Relaxed point defects in AlTaO4 (I41md)

Each is one defect in a periodic cell, named by the atoms that it adds and removes. Nearby atoms may have rearranged, and its site needn't be the most stable one. Unless it was free, the lattice is the bulk crystal's, which may come from another functional.

One O vacancy (Al16O63Ta16), relaxed in r2SCAN:
95
Lattice="6.4676 -6.4676 5.914 6.4676 6.4676 5.914 -6.4676 6.4676 5.914" pbc="T T T"
O 0 1.265 1.443
O 1.975 0.006 3.027
O -1.291 3.162 2.953
O 1.291 3.162 2.953
Ta 0 3.015 4.346
O 3.237 -1.94 4.413
Al 3.239 0 4.424
O 3.257 1.936 4.411
O -3.23 4.517 4.414
O 3.23 4.517 4.414
Ta 3.241 -3.23 5.837
Ta 3.241 3.227 5.836
Al 0 0.017 5.928
O 1.941 0.019 5.893
O 4.525 -0.007 5.895
Al 6.468 0.009 5.916
O -1.245 3.159 5.938
O 1.245 3.159 5.938
Al 0 6.432 5.889
O 5.211 -3.251 5.969
O 5.214 3.219 5.975
Ta 3.239 0.002 7.324
O 6.468 5.181 7.33
Ta -3.239 6.47 7.314
Ta 3.239 6.47 7.314
Al 6.468 -3.305 7.373
O 6.468 -1.342 7.37
O 0 1.289 7.389
O 6.468 1.26 7.392
Al 0 3.22 7.365
Al 6.468 3.183 7.386
O -3.224 4.485 7.441
O 3.224 4.485 7.441
O 0 5.155 7.36
O 0 7.752 7.371
O 3.243 -1.983 7.456
O 3.239 1.979 7.456
Ta 6.468 -0.112 8.822
O -1.293 3.233 8.843
O 1.293 3.233 8.843
Ta 6.468 6.401 8.815
Ta 0 6.459 8.787
O 1.98 -0.006 8.933
O 4.485 -0.005 8.93
O 8.451 -0.005 8.93
Al -3.236 3.236 8.857
Al 3.236 3.236 8.857
O 5.18 3.256 8.856
O 7.756 3.256 8.856
O -1.977 6.456 8.926
O 1.977 6.456 8.926
O 4.493 6.473 8.941
Al 3.239 -0.002 10.337
Al 9.696 -0.002 10.337
O 3.243 1.945 10.328
O 9.692 1.945 10.328
Ta 0 3.24 10.264
Ta 6.468 3.189 10.285
O 3.231 4.527 10.327
Al 3.228 6.468 10.338
O 3.211 8.404 10.325
Ta 0 9.695 10.275
O 6.468 -1.27 10.394
O 0 1.257 10.406
O 6.468 1.263 10.412
O 0 5.21 10.415
O 6.468 5.277 10.418
O 0 7.717 10.402
Al 0 0.012 11.824
O 1.952 0 11.797
O 4.527 -0.003 11.81
O 8.408 -0.003 11.81
O 10.983 0 11.797
Ta 3.227 3.238 11.751
O 1.943 6.46 11.809
O 4.526 6.486 11.807
Ta 3.226 9.695 11.75
O 1.257 3.217 11.883
O 5.214 3.252 11.884
O 7.721 3.252 11.884
O 1.254 9.686 11.889
Ta 3.229 6.469 13.238
Al 6.468 3.24 13.293
O 6.468 5.181 13.285
O 3.244 1.977 13.363
O 9.691 1.977 13.363
O 3.225 4.484 13.37
O 3.228 8.447 13.37
Ta 6.468 6.457 14.727
Al 3.245 3.226 14.773
O 5.179 3.236 14.761
O 7.756 3.236 14.761
Al 9.69 3.226 14.773
O 4.488 6.462 14.847
O 6.468 5.207 16.328
